Relaxed structures from a DFT study of an ordered monolayer of the sulfonic acid C18H38O3S (R-SO3H → RSO3* + H*, R = octadecyl, H* on a surface anion) on bare α-Al2O3(0001)

They can include metastable forms, forms that only their symmetry keeps from distorting, and reference structures, such as a clean host or a free molecule. Many lattices were held, and may come from another functional. Learned potentials proposed many of the starting structures, and made any amorphous part.

A free molecule (18 C, 38 H, 3 O and 1 S atoms), relaxed in rev-vdW-DF2:
60
pbc="F F F"
O 0.539 -0.065 -12.59
S -0.599 0.027 -11.428
O -1.243 1.312 -11.562
O -1.346 -1.195 -11.487
C 0.42 0.009 -9.955
C -0.44 0.014 -8.693
C 0.422 -0.002 -7.428
C -0.408 -0.001 -6.144
C 0.441 -0.027 -4.874
C -0.391 -0.013 -3.592
C 0.452 -0.033 -2.318
C -0.383 -0.011 -1.038
C 0.457 -0.031 0.239
C -0.38 -0.008 1.517
C 0.46 -0.028 2.794
C -0.376 -0.009 4.074
C 0.465 -0.027 5.35
C -0.369 -0.013 6.63
C 0.474 -0.029 7.905
C -0.359 -0.018 9.186
C 0.483 -0.034 10.462
C -0.362 -0.024 11.734
H 0.576 0.809 -13.032
H 1.039 -0.898 -10.032
H 1.069 0.895 -10.017
H -1.086 0.908 -8.695
H -1.106 -0.865 -8.705
H 1.076 -0.894 -7.441
H 1.097 0.875 -7.43
H -1.057 0.894 -6.128
H -1.088 -0.873 -6.15
H 1.086 -0.926 -4.882
H 1.127 0.841 -4.875
H -1.037 0.885 -3.588
H -1.076 -0.881 -3.591
H 1.096 -0.933 -2.32
H 1.14 0.834 -2.321
H -1.071 -0.877 -1.036
H -1.026 0.889 -1.038
H 1.1 -0.931 0.239
H 1.145 0.836 0.237
H -1.023 0.892 1.517
H -1.067 -0.875 1.519
H 1.146 0.84 2.793
H 1.106 -0.926 2.793
H -1.061 -0.878 4.075
H -1.023 0.889 4.075
H 1.148 0.844 5.349
H 1.115 -0.923 5.347
H -1.051 -0.884 6.632
H -1.019 0.883 6.634
H 1.125 -0.923 7.901
H 1.154 0.844 7.904
H -1.011 0.876 9.191
H -1.039 -0.891 9.188
H 1.161 0.839 10.459
H 1.135 -0.926 10.454
H -1.025 -0.902 11.775
H 0.264 -0.035 12.638
H -0.998 0.874 11.779

A free molecule (18 C, 38 H, 3 O and 1 S atoms), relaxed in rev-vdW-DF2:
60
pbc="F F F"
O 1.342 1.081 -11.384
S 0.375 -0.229 -11.49
O 1.224 -1.382 -11.398
O -0.496 -0.022 -12.621
C -0.564 -0.079 -9.973
C 0.298 -0.163 -8.717
C -0.547 -0.061 -7.445
C 0.295 -0.146 -6.172
C -0.532 -0.036 -4.891
C 0.311 -0.12 -3.618
C -0.512 -0.009 -2.335
C 0.332 -0.091 -1.063
C -0.49 0.02 0.222
C 0.354 -0.065 1.493
C -0.467 0.047 2.778
C 0.377 -0.038 4.05
C -0.444 0.075 5.335
C 0.399 -0.011 6.607
C -0.421 0.1 7.892
C 0.422 0.011 9.164
C -0.398 0.122 10.449
C 0.458 0.036 11.713
H 1.09 1.683 -12.115
H -1.115 0.871 -10.048
H -1.289 -0.908 -10.031
H 1.047 0.647 -8.732
H 0.856 -1.115 -8.725
H -1.11 0.891 -7.449
H -1.304 -0.868 -7.439
H 0.853 -1.101 -6.168
H 1.058 0.655 -6.186
H -1.295 -0.837 -4.877
H -1.091 0.919 -4.897
H 1.074 0.681 -3.633
H 0.87 -1.074 -3.613
H -1.274 -0.811 -2.319
H -1.072 0.945 -2.341
H 1.094 0.711 -1.078
H 0.892 -1.045 -1.056
H -1.048 0.976 0.217
H -1.255 -0.78 0.236
H 0.911 -1.022 1.498
H 1.119 0.734 1.478
H -1.024 1.004 2.773
H -1.233 -0.751 2.793
H 1.143 0.76 4.034
H 0.933 -0.995 4.055
H -1.21 -0.724 5.351
H -1.001 1.031 5.33
H 0.957 -0.967 6.612
H 1.165 0.788 6.593
H -0.977 1.057 7.889
H -1.188 -0.698 7.906
H 0.979 -0.946 9.168
H 1.188 0.81 9.151
H -0.954 1.077 10.441
H -1.162 -0.678 10.462
H -0.152 0.119 12.625
H 1.209 0.843 11.737
H 1.001 -0.921 11.759

A free molecule (18 C, 38 H, 3 O and 1 S atoms), relaxed in rev-vdW-DF2:
60
pbc="F F F"
O 1.236 1.188 -11.451
S 0.302 -0.148 -11.518
O -0.615 0.035 -12.604
O 1.187 -1.286 -11.461
C -0.605 0.004 -9.982
C 0.263 -0.105 -8.733
C -0.575 -0.014 -7.455
C 0.272 -0.104 -6.186
C -0.549 -0.005 -4.901
C 0.298 -0.092 -3.631
C -0.521 0.014 -2.345
C 0.325 -0.071 -1.075
C -0.494 0.035 0.212
C 0.352 -0.051 1.483
C -0.469 0.051 2.769
C 0.375 -0.036 4.04
C -0.447 0.061 5.325
C 0.394 -0.031 6.597
C -0.429 0.067 7.881
C 0.411 -0.026 9.155
C -0.412 0.073 10.44
C 0.441 -0.018 11.704
H 2.168 0.89 -11.396
H -1.135 0.967 -10.048
H -1.352 -0.805 -10.04
H 1.015 0.702 -8.738
H 0.814 -1.06 -8.755
H -1.14 0.937 -7.452
H -1.331 -0.822 -7.451
H 0.834 -1.057 -6.189
H 1.032 0.7 -6.197
H -1.111 0.948 -4.9
H -1.31 -0.808 -4.889
H 0.857 -1.047 -3.63
H 1.061 0.709 -3.645
H -1.284 -0.787 -2.33
H -1.082 0.968 -2.347
H 1.087 0.731 -1.089
H 0.886 -1.025 -1.073
H -1.054 0.989 0.21
H -1.256 -0.766 0.226
H 1.113 0.752 1.47
H 0.914 -1.004 1.483
H -1.032 1.004 2.768
H -1.23 -0.752 2.78
H 0.939 -0.988 4.04
H 1.135 0.769 4.031
H -1.01 1.014 5.328
H -1.209 -0.742 5.332
H 1.157 0.771 6.59
H 0.956 -0.985 6.595
H -0.99 1.021 7.884
H -1.192 -0.734 7.888
H 0.973 -0.979 9.154
H 1.174 0.776 9.149
H -0.973 1.025 10.437
H -1.172 -0.729 10.446
H 1.188 0.793 11.735
H -0.171 0.056 12.615
H 0.989 -0.973 11.743

A slab (8 Al, 18 C, 38 H, 15 O and 1 S atoms), relaxed in rev-vdW-DF2 with the first 5 atoms held:
80
Lattice="4.4914 -1.5559 0 -0.8983 4.6676 0 0 0 54" pbc="T T F"
Al 0.001 0 1
O 2.917 -0.966 1.137
O 1.299 1.069 1.137
O 3.871 1.453 1.137
Al 0.899 2.593 2.002
Al 2.696 0.521 2.302
O -0.218 1.624 3.302
O 2.296 2.117 3.289
O 0.619 4.047 3.304
Al 3.59 3.106 4.182
Al 0.893 2.604 4.643
O 1.14 0.983 5.497
O 3.848 1.687 5.501
O 2.228 3.582 5.508
Al 2.712 0.483 6.42
Al 0.049 0.088 6.789
O 1.563 -0.423 7.609
O 4.102 0.092 7.646
O 2.419 2.124 7.796
H 2.807 1.589 8.527
Al 0.768 2.693 8.467
O 1.225 1.292 9.878
O -0.176 3.514 9.969
S 0.453 0.212 10.53
O 3.521 -1.073 10.613
H 2.15 -0.24 12.048
C 1.113 0.102 12.184
H 1.588 2.187 12.392
H -0.368 3.967 12.668
C 1.042 1.412 12.956
H -0.008 1.749 13.031
H 2.667 0.84 14.264
C 1.639 1.242 14.355
H 2.267 3.292 14.637
H 1.068 0.473 14.911
C 1.684 2.524 15.181
H 0.662 2.935 15.285
H 3.307 1.877 16.454
C 2.29 2.303 16.567
H 3.863 -0.337 16.909
H 1.703 1.531 17.102
C 3.268 -1.11 17.431
H 2.254 -0.681 17.551
H -0.504 4.415 18.685
C 2.974 3.288 18.809
H 0.064 2.192 19.204
H 2.38 2.506 19.321
C 3.957 -0.148 19.707
H 2.945 0.282 19.837
H 1.081 0.676 20.946
C 0.069 1.105 21.078
H 0.757 3.11 21.515
H 3.964 -1.242 21.573
C 0.155 2.318 22.001
H 3.635 1.193 22.135
H 1.764 1.56 23.233
C 0.752 1.989 23.369
H 2.34 -0.682 23.844
H 0.152 1.191 23.847
C 0.837 3.186 24.314
H -0.175 3.617 24.451
H 2.439 2.405 25.539
C 1.426 2.832 25.678
H 0.823 2.024 26.137
H 3.015 0.15 26.198
C 2.404 -0.658 26.646
H 1.393 -0.227 26.783
H 3.097 3.207 27.872
C 2.081 3.626 28.008
H 1.476 2.804 28.44
H 3.649 0.936 28.585
C 3.04 0.112 29.006
H 2.024 0.531 29.143
H 0.141 0.867 30.224
C 3.607 -0.299 30.365
H 2.119 3.522 30.762
H -0.279 3.25 31.015
C 3.626 0.837 31.385
H 2.606 1.201 31.593
H 4.068 0.515 32.342

A slab (8 Al, 18 C, 38 H, 15 O and 1 S atoms), relaxed in rev-vdW-DF2 with the first 5 atoms held:
80
Lattice="4.4914 -1.5559 0 -0.8983 4.6676 0 0 0 54" pbc="T T F"
Al 0.001 0 1
O 2.917 -0.966 1.137
O 1.299 1.069 1.137
O 3.871 1.453 1.137
Al 0.899 2.593 2.002
Al 2.693 0.519 2.302
O -0.219 1.625 3.304
O 2.297 2.112 3.302
O 0.613 4.043 3.288
Al 0.007 0.002 4.182
Al 0.894 2.585 4.642
O 3.072 -1.059 5.498
O 1.109 0.936 5.502
O -0.621 3.253 5.508
Al 2.72 0.554 6.42
Al 3.496 3.114 6.789
O 4.079 0.013 7.608
O 2.365 1.953 7.647
O 0.546 4.149 7.798
H 1.719 0.084 8.528
Al 0.88 2.435 8.466
O 1.865 3.536 9.876
O 0.634 1.225 9.969
S 4.079 -1.243 10.541
O 3.673 2.064 10.654
H 3.474 0.437 12.028
C 3.806 -0.6 12.184
H 1.402 1.362 12.51
H 2.072 3.473 12.592
C 0.569 0.871 13.044
H 0.861 -0.187 13.168
H 0.089 2.583 14.28
C 0.371 1.521 14.415
H 2.469 1.903 14.773
H 4.008 -0.509 14.935
C 1.613 1.436 15.299
H 1.891 0.373 15.436
H 1.151 3.155 16.528
C 1.436 2.094 16.666
H 3.534 2.488 17.014
H 0.585 1.623 17.195
C 2.682 2.018 17.544
H 2.966 0.956 17.682
H 3.122 -0.929 18.774
C 2.508 2.677 18.911
H 1.014 -0.042 19.257
H 1.658 2.206 19.441
C -0.736 4.155 19.788
H -0.452 3.094 19.925
H 4.194 -0.348 21.018
C -0.011 0.146 21.155
H 2.087 0.54 21.504
H 2.732 2.786 21.685
C 1.235 0.07 22.033
H 0.62 3.676 22.171
H 0.774 1.791 23.26
C 1.055 0.729 23.399
H 3.148 1.128 23.78
H 0.198 0.26 23.921
C 2.29 0.649 24.291
H 2.577 -0.412 24.426
H 1.8 2.359 25.522
C 2.083 1.297 25.659
H -0.322 3.249 26.081
H 1.218 0.821 26.161
C 3.301 1.216 26.575
H 3.583 0.154 26.716
H 2.793 2.927 27.797
C 3.067 1.863 27.939
H 2.188 1.392 28.42
H 0.654 3.804 28.412
C -0.228 3.328 28.883
H 0.046 2.264 29.023
H 0.167 0.371 30.1
C -0.488 3.969 30.246
H 3.1 1.96 30.692
H 2.497 -0.382 30.795
C 0.684 3.838 31.215
H 0.904 2.778 31.429
H 1.373 -0.332 32.175

A slab (8 Al, 18 C, 38 H, 15 O and 1 S atoms), relaxed in rev-vdW-DF2 with the first 5 atoms held:
80
Lattice="4.4914 -1.5559 0 -0.8983 4.6676 0 0 0 54" pbc="T T F"
Al 0.001 0 1
O 2.917 -0.966 1.137
O 1.299 1.069 1.137
O 3.871 1.453 1.137
Al 0.899 2.593 2.002
Al 2.697 0.518 2.303
O -0.211 1.621 3.289
O 2.297 2.11 3.301
O 0.618 4.047 3.302
Al 4.488 -1.552 4.181
Al 0.91 2.593 4.644
O 3.132 -1.068 5.499
O 1.096 0.951 5.517
O 3.869 1.639 5.489
Al 2.664 0.52 6.423
Al -0.842 4.583 6.784
O 1.622 -0.51 7.647
O 2.462 1.98 7.636
O 4.187 0.007 7.749
H 3.502 -0.078 8.456
Al 1.058 2.617 8.503
O 2.341 3.369 9.941
O 1.081 1.034 9.998
O -0.291 3.269 10.026
S 0.145 -0.039 10.358
C 0.046 0.019 12.142
H 4.185 -0.513 12.346
H 2.171 0.285 12.302
H 2.846 2.423 12.434
C 1.371 -0.256 12.838
H 0.718 3.338 12.761
C 1.317 0.192 14.301
H 1.051 1.267 14.332
H 3.443 0.49 14.548
H -0.404 4.334 14.823
C 2.613 -0.013 15.079
H 1.973 3.578 15.098
C 2.528 0.523 16.508
H 2.261 1.597 16.475
H 0.156 2.397 16.783
H 1.693 0.024 17.038
C 3.81 0.353 17.317
H 4.072 -0.721 17.372
C 3.707 0.926 18.73
H 3.438 1.999 18.669
H 1.333 2.812 19.013
H 2.869 0.438 19.265
H 0.755 1.261 19.631
C 0.492 2.334 19.552
H 0.103 4.006 20.866
C 0.377 2.936 20.952
H 2.491 3.282 21.245
H -0.462 2.456 21.491
C 1.648 2.814 21.789
H 1.915 1.745 21.898
H 2.133 -0.151 23.055
C 1.516 3.452 23.171
H 0.032 0.711 23.483
H 0.675 2.979 23.713
C 2.778 3.36 24.026
H 3.052 2.296 24.161
H 3.241 0.417 25.255
C 3.52 -0.645 25.394
H 1.126 1.312 25.759
H 1.771 3.558 25.928
C 0.273 0.831 26.276
H -0.338 4.437 26.406
H -0.195 2.542 27.514
C 0.073 1.475 27.647
H 3.693 -0.547 28.144
H 2.164 1.841 28.084
C 1.286 1.374 28.57
H 1.55 0.308 28.707
H 0.813 3.09 29.79
C 1.053 2.02 29.935
H 0.155 1.573 30.398
H 3.149 2.33 30.448
C 2.24 1.887 30.886
H 2.459 0.827 31.1
H 2.049 2.389 31.847

A slab (24 Al, 36 C, 76 H, 42 O and 2 S atoms), relaxed in rev-vdW-DF2 with the first 15 atoms held:
180
Lattice="1.7966 12.4468 0 -4.4914 1.5559 0 0 0 54" pbc="T T F"
Al -4.49 1.556 1
Al -0.897 4.668 1
Al -1.796 9.335 1
O -1.574 0.59 1.137
O -3.192 2.625 1.137
O -0.621 3.009 1.137
O -2.472 5.258 1.137
O 0.401 5.737 1.137
O -1.519 7.677 1.137
O 1.121 8.369 1.137
O -0.498 10.404 1.137
O -2.417 12.344 1.137
Al -3.592 4.149 2.002
Al 0.001 7.261 2.002
Al -0.897 11.929 2.002
Al -1.796 2.073 2.293
Al -2.695 6.748 2.295
Al 0.9 9.849 2.315
O -0.22 1.61 3.286
O -2.203 3.66 3.281
O -3.889 5.601 3.271
O -1.118 6.304 3.286
O -3.084 8.343 3.305
O -0.279 8.714 3.31
O -2.005 10.955 3.322
O 0.5 11.446 3.322
O -1.171 13.384 3.318
Al -0.911 4.683 4.148
Al -4.49 1.555 4.201
Al -1.787 9.328 4.215
Al -3.606 4.169 4.598
Al 0.007 7.258 4.648
Al -0.886 11.911 4.662
O -0.645 3.18 5.446
O -2.287 5.13 5.439
O 0.234 5.6 5.448
O -3.454 2.556 5.52
O -1.502 7.901 5.548
O -3.194 9.826 5.537
O -2.4 12.578 5.51
O -1.367 0.509 5.55
O -0.658 10.269 5.562
Al -1.9 2.113 6.316
Al -2.695 6.716 6.471
Al 0.966 9.886 6.481
Al -0.863 4.607 6.703
Al -1.844 9.308 6.839
Al -4.468 1.559 6.881
O -2.861 1.116 7.617
O -1.946 3.461 7.603
O -3.862 5.759 7.595
O -1.329 6.113 7.554
O -2.965 8.195 7.699
O -2.171 10.864 7.678
O 0.662 11.328 7.687
O -0.308 8.768 7.914
O -0.104 1.533 8.144
Al -0.904 11.934 8.226
Al -3.242 4.34 8.337
Al -0.055 6.972 8.306
H -0.979 1.797 8.512
H -0.183 9.306 8.759
O -2.56 4.968 9.938
O -0.455 6.388 10.015
O -0.876 12.092 10.029
O -0.059 9.797 10.351
S -1.403 5.464 10.759
H 1.71 11.92 10.991
S -0.454 11.026 11.051
O -0.691 4.379 11.387
H -2.652 7.327 11.362
C 0.995 11.741 11.811
H -1.501 1.343 11.948
C -2.137 6.553 11.955
O -1.478 10.873 12.06
H -0.291 7.621 12.273
H 1.409 10.932 12.435
H -2.899 5.951 12.475
C -1.122 0.55 12.618
H -3.581 2.881 12.678
C -1.082 7.151 12.882
H -2.217 8.961 13.168
H -0.135 12.767 13.334
C 0.098 1.07 13.387
H -0.61 6.351 13.481
H -0.622 3.096 13.581
C -1.69 8.221 13.793
H 0.205 9.239 13.911
H -3.996 1.819 14.035
C -0.245 2.293 14.241
H -2.704 4.599 14.413
H -2.44 7.77 14.468
C -0.61 8.941 14.6
H -1.566 10.87 14.589
H -1.082 2.036 14.92
C -3.568 4.382 15.073
H 0.226 4.87 15.154
H -0.15 8.24 15.325
C -1.114 10.185 15.329
H 0.824 11.144 15.381
H -3.216 3.595 15.77
C 0.555 4.083 15.863
H -1.923 9.91 16.033
H -0.844 12.9 16.023
H -1.907 6.366 16.117
C 0 10.907 16.085
H -0.327 3.87 16.498
C -2.809 6.191 16.736
H -3.521 8.232 16.696
H 0.439 10.221 16.837
C -0.455 12.189 16.779
H -0.28 0.629 16.919
H -1.308 11.965 17.448
H -1.921 2.426 17.55
H -2.513 5.429 17.485
C -3.197 7.487 17.451
C -1.137 0.408 17.585
H -1.192 8.277 17.66
H 0.407 5.747 18.088
H -2.839 10.117 18.233
C -1.571 1.687 18.299
C -2.078 8.092 18.298
H 1.043 12.133 18.335
H -4.071 4.064 18.507
H -2.448 1.472 18.94
C -2.486 9.391 18.994
C -0.461 2.306 19.146
H -1.207 4.337 19.105
H -1.751 7.355 19.059
H -0.493 10.224 19.151
H -3.357 9.2 19.65
H -2.135 12.05 19.749
C -1.361 10.027 19.81
H -0.12 1.566 19.898
C -0.879 3.592 19.857
H -3.367 5.938 20.086
H -1.767 3.393 20.489
C -1.776 11.324 20.507
H -0.484 6.235 20.65
H -1.003 9.303 20.569
C 0.232 4.196 20.716
H 0.215 12.163 20.667
H -2.644 11.127 21.166
H -3.207 1.54 21.281
C -0.652 11.96 21.325
C -0.175 5.493 21.413
H -3.94 5.011 21.475
H -2.658 7.817 21.656
H -1.074 5.312 22.035
C -1.069 13.249 22.033
H -0.291 11.23 22.078
H -0.876 1.63 22.24
H 0.212 8.13 22.184
C -3.558 7.649 22.279
H -1.948 13.047 22.675
H -2.522 3.442 22.849
C -1.753 1.42 22.881
C 0.533 7.403 22.957
H -3.258 6.914 23.052
H -1.953 9.749 23.158
H -1.407 0.679 23.629
C -2.178 2.701 23.598
H -0.355 7.232 23.595
H 0.924 10.05 23.672
H -0.184 3.507 23.807
C -2.841 9.579 23.797
H -3.057 2.49 24.238
C -1.067 3.322 24.446
H -1.804 5.374 24.383
C 1.241 9.339 24.458
H -2.521 8.858 24.575
H -1.236 11.701 24.698
C -1.489 4.624 25.128
H 0.347 9.165 25.087
H -0.741 2.59 25.209
C -2.142 11.523 25.302
H -0.666 5.063 25.714
H -2.455 12.489 25.73
H -2.34 4.46 25.809
H -1.857 10.862 26.137

A slab (24 Al, 36 C, 76 H, 42 O and 2 S atoms), relaxed in rev-vdW-DF2 with the first 15 atoms held:
180
Lattice="1.7966 12.4468 0 -4.4914 1.5559 0 0 0 54" pbc="T T F"
Al -4.49 1.556 1
Al -0.897 4.668 1
Al -1.796 9.335 1
O -1.574 0.59 1.137
O -3.192 2.625 1.137
O -0.621 3.009 1.137
O -2.472 5.258 1.137
O 0.401 5.737 1.137
O -1.519 7.677 1.137
O 1.121 8.369 1.137
O -0.498 10.404 1.137
O -2.417 12.344 1.137
Al -3.592 4.149 2.002
Al 0.001 7.261 2.002
Al -0.897 11.929 2.002
Al -1.797 2.08 2.295
Al -2.693 6.738 2.312
Al 0.899 9.853 2.293
O -0.22 1.634 3.29
O -2.185 3.671 3.301
O -3.874 5.601 3.305
O -1.107 6.289 3.318
O -3.092 8.339 3.321
O -0.272 8.719 3.318
O -2.016 10.947 3.289
O 0.493 11.439 3.285
O -1.194 13.379 3.274
Al -0.012 0.013 4.154
Al -0.891 4.657 4.209
Al -1.794 9.34 4.203
Al -3.588 4.137 4.648
Al -0.911 11.951 4.604
Al 0.013 7.247 4.654
O 0.41 12.909 5.448
O -3.356 2.482 5.453
O -2.296 5.15 5.513
O 0.245 5.599 5.543
O -1.503 7.922 5.498
O -0.764 10.339 5.528
O -2.443 12.513 5.453
O -0.599 3.233 5.555
O -3.168 9.844 5.558
Al 0.788 9.892 6.319
Al -2.626 6.776 6.425
Al -1.792 2.046 6.484
Al -2.654 13.943 6.714
Al -0.947 4.634 6.836
Al -1.783 9.338 6.898
O -2.958 1.083 7.604
O -0.417 1.45 7.566
O -1.293 6.204 7.601
O -0.172 8.887 7.629
O 0.753 11.235 7.612
O -2.066 3.527 7.702
O -2.949 8.209 7.698
O 0.591 4.101 7.939
Al -0.041 7.241 8.22
O -1.898 10.864 8.167
Al -3.639 3.864 8.342
Al -0.541 12.115 8.354
H -2.776 11.163 8.502
H -3.514 6.2 8.681
O -4.059 3.277 10.042
O -0.232 7.185 10.005
O 0.138 12.731 9.955
O -2.497 6.172 10.26
S -0.51 0.793 10.786
S -1.335 6.701 10.967
H -2.179 8.895 10.995
H -1.85 2.598 11.39
O -2.487 13.716 11.415
C -1.799 8.224 11.784
O -0.739 5.818 11.947
H 0.183 9.084 11.855
C -1.267 1.871 11.98
H 0.436 3.165 12.229
H -2.649 7.947 12.432
H -1.972 1.231 12.536
C -0.623 8.813 12.561
H -1.41 10.834 12.749
C -0.232 2.558 12.864
H -0.211 8.033 13.227
H -4.102 3.359 13.38
H -1.6 4.152 13.352
C -0.997 10.037 13.399
H 0.987 10.895 13.449
C -0.908 3.481 13.885
H -3.669 6.31 13.885
H -1.804 9.767 14.108
C 0.213 10.572 14.17
H -1.508 2.886 14.599
C 0.124 4.329 14.63
H -0.622 12.537 14.566
H -1.063 6.127 14.761
H 0.663 9.744 14.754
H -4.457 1.781 15.062
C -0.112 11.723 15.12
H -3.756 5.242 15.292
C -0.473 5.481 15.439
H -3.164 8.226 15.369
C 1.125 12.284 15.823
H -0.843 11.379 15.879
C 0.61 6.307 16.133
H -1.186 5.091 16.192
H -1.596 1.727 16.322
H -0.467 8.188 16.277
H -2.831 13.019 16.338
H -3.56 3.473 16.659
C -0.996 0.944 16.824
H -3.293 7.204 16.802
C 0.095 7.5 16.939
H -2.549 10.177 16.868
C -4.255 3.147 17.458
C -3.262 9.812 17.634
H 0.148 12.984 17.622
H -0.676 3.529 17.732
H -0.632 7.147 17.697
H 0.227 10.165 17.882
H -3.7 2.394 18.052
H -2.691 5.336 18.19
C -0.118 2.789 18.339
H -2.687 9.101 18.26
H -1.829 12.048 18.438
C 0.779 9.431 18.501
C -3.404 5.028 18.981
H -0.82 2.464 19.133
H 0.163 5.419 19.178
C -2.542 11.678 19.202
H 0.056 9.071 19.26
H 0.986 12.037 19.52
H -2.857 4.302 19.614
H -1.88 7.264 19.713
C -3.791 6.248 19.818
H -1.98 10.93 19.796
H -2.832 1.4 20.035
C 1.541 11.283 20.11
C -2.604 6.94 20.488
H -0.026 4.383 20.596
H 0.945 7.323 20.706
C -1.761 13.507 20.801
H 0.829 10.917 20.875
H -0.006 1.436 21.068
H -2.061 6.211 21.12
C -3.012 8.143 21.338
H -1.122 9.199 21.275
H -1.221 12.757 21.412
H -2.043 3.261 21.587
C -3.952 2.248 21.68
C -1.836 8.828 22.036
H 0.745 6.259 22.101
H -2.821 10.732 22.339
C -2.762 2.925 22.361
H -0.181 0.353 22.451
H -3.717 4.85 22.614
H -1.278 8.082 22.633
C -2.262 9.987 22.938
H -0.366 11.033 22.893
H -2.217 2.184 22.976
H -1.251 5.132 23.114
C -3.16 4.118 23.231
C -1.096 10.677 23.647
H -2.977 9.614 23.697
C -1.972 4.816 23.894
H -2.072 12.59 23.889
H -3.869 3.781 24.012
H -2.923 6.747 24.085
H -0.553 9.939 24.268
H -1.428 4.093 24.533
C -1.534 11.856 24.518
H 0.371 12.922 24.507
H -0.456 7.067 24.615
C -2.374 6.034 24.728
C -0.37 12.545 25.231
H -2.27 11.501 25.264
C -1.183 6.739 25.377
H -3.091 5.719 25.509
H -2.51 0.953 25.835
H -1.497 7.63 25.944
H 0.155 11.845 25.903
H -0.651 6.066 26.07

A slab (24 Al, 36 C, 76 H, 42 O and 2 S atoms), relaxed in rev-vdW-DF2 with the first 15 atoms held:
180
Lattice="1.7966 12.4468 0 -4.4914 1.5559 0 0 0 54" pbc="T T F"
Al -4.49 1.556 1
Al -0.897 4.668 1
Al -1.796 9.335 1
O -1.574 0.59 1.137
O -3.192 2.625 1.137
O -0.621 3.009 1.137
O -2.472 5.258 1.137
O 0.401 5.737 1.137
O -1.519 7.677 1.137
O 1.121 8.369 1.137
O -0.498 10.404 1.137
O -2.417 12.344 1.137
Al -3.592 4.149 2.002
Al 0.001 7.261 2.002
Al -0.897 11.929 2.002
Al -1.793 2.08 2.298
Al -2.694 6.741 2.311
Al 0.896 9.849 2.294
O -0.21 1.623 3.295
O -2.186 3.672 3.311
O -3.867 5.605 3.302
O -1.114 6.289 3.311
O -3.103 8.337 3.301
O -0.288 8.714 3.305
O -2.019 10.958 3.289
O 0.503 11.439 3.293
O -1.186 13.377 3.286
Al -0.003 0.002 4.162
Al -0.876 4.682 4.222
Al -1.813 9.325 4.179
Al -3.557 4.16 4.635
Al -0.91 11.925 4.609
Al -0.019 7.251 4.668
O -3.352 2.464 5.496
O -0.596 3.238 5.471
O -1.556 7.882 5.515
O -3.178 9.847 5.505
O -0.731 10.315 5.487
O -2.405 12.543 5.519
O 0.399 12.916 5.455
O -2.287 5.145 5.554
O 0.213 5.634 5.554
Al -1.717 2.096 6.33
Al 0.828 9.88 6.372
Al -2.726 6.738 6.603
Al -1.804 9.297 6.775
Al 1.788 12.4 6.757
Al -0.932 4.674 6.869
O -0.434 1.502 7.53
O -0.223 8.908 7.558
O 0.685 11.287 7.61
O -2.102 3.463 7.668
O 0.587 4.192 7.736
O -2.954 8.288 7.74
O -1.3 6.21 7.757
O -2.086 10.903 7.833
O -1.227 13.421 7.91
Al -3.672 4.085 8.159
Al -0.043 7.311 8.238
H -2.631 1.703 8.446
H -2.797 10.764 8.496
Al -0.608 11.781 8.612
O -1.543 0.554 9.948
O -3.911 3.472 9.908
O 0.005 8.036 9.99
O -0.689 10.461 10.03
S -0.429 1.15 10.736
S -0.611 9.158 10.786
H -1.687 3.094 10.994
O -1.869 8.784 11.38
H -2.989 11.381 11.546
O -4.241 1.739 11.567
C -1.165 2.445 11.718
H -3.818 5.127 11.818
C 0.591 9.485 12.064
H -1.927 1.959 12.348
C -0.101 3.2 12.512
H 0.803 8.508 12.526
H -0.268 11.416 12.486
H -1.19 5.078 12.585
C 0.086 10.535 13.05
H -4.094 4.063 13.214
C -0.674 4.392 13.285
H -3.313 7.058 13.28
H -2.394 12.769 13.414
H -0.78 10.139 13.612
H -1.439 4.044 14.007
C 0.435 5.146 14.02
C 1.197 10.981 14.006
H -1.444 0.516 14.124
H -0.583 7.054 14.208
H -3.516 5.994 14.681
H -3.022 11.711 14.688
H -3.527 2.249 14.77
H -2.671 8.971 14.83
C 0.808 12.222 14.81
C -0.05 6.33 14.856
C -4.298 1.987 15.523
H 0.018 11.97 15.546
H -0.698 2.402 15.634
H -0.795 5.981 15.598
C -3.39 8.585 15.581
H 0.102 8.924 15.919
H -2.761 4.223 16.227
H -2.827 7.837 16.173
H -2.02 13.704 16.203
C -0.196 1.682 16.311
H -1.909 10.731 16.45
C 0.667 8.169 16.5
C -3.504 3.924 16.993
H -0.953 1.413 17.074
H 0.075 4.326 17.167
C -2.645 10.394 17.208
H -0.045 7.783 17.256
H 0.916 10.775 17.466
H -2.984 3.196 17.646
C -3.905 5.147 17.819
H -1.987 6.15 17.761
H -2.113 9.642 17.823
H -1.107 12.55 18.011
C -3.042 11.582 18.083
C -2.725 5.82 18.52
H -0.164 3.288 18.576
H 0.837 6.207 18.758
H 0.719 9.693 18.846
C -1.852 12.246 18.775
H -0.066 0.198 18.972
H -2.197 5.076 19.147
H -1.212 8.016 19.339
C -3.131 7.014 19.384
H -1.336 11.505 19.416
H -2.105 1.994 19.536
C -2.24 13.463 19.613
H 0.619 5.128 20.139
C -1.951 7.679 20.093
C -2.849 1.69 20.301
H -2.886 9.616 20.351
H 1.511 11.603 20.379
H -3.77 3.642 20.489
H -1.423 6.927 20.712
H -2.332 0.955 20.947
H -0.442 9.877 20.907
C -2.354 8.866 20.969
C -3.248 2.908 21.134
H -1.336 3.922 21.067
H -3.088 8.528 21.727
C -1.169 9.53 21.669
C -2.069 3.588 21.829
H -3.991 2.598 21.896
H -2.119 11.454 21.953
H -3.018 5.52 22.069
H -0.63 8.776 22.274
H -1.534 2.847 22.454
H 0.349 11.712 22.457
H -0.582 5.815 22.634
C -1.565 10.709 22.558
C -2.481 4.779 22.694
C -0.373 11.389 23.233
H -2.275 10.361 23.334
C -1.307 5.462 23.395
H -3.215 4.443 23.454
H -1.318 13.323 23.463
H -2.279 7.374 23.657
H -0.662 1.17 23.946
H 0.166 10.652 23.858
H -0.761 4.72 24.009
C -0.764 12.596 24.088
H 0.178 7.7 24.227
C -1.729 6.64 24.274
C -1.366 0.849 24.737
H -1.473 12.273 24.875
H -2.319 2.798 24.985
H -2.45 6.284 25.034
C -0.552 7.327 24.965
H 0.987 12.571 25.358
C -1.766 2.056 25.586
H -0.018 6.628 25.63
H -0.881 8.186 25.572
H -0.886 2.56 26.017
H -2.421 1.754 26.42
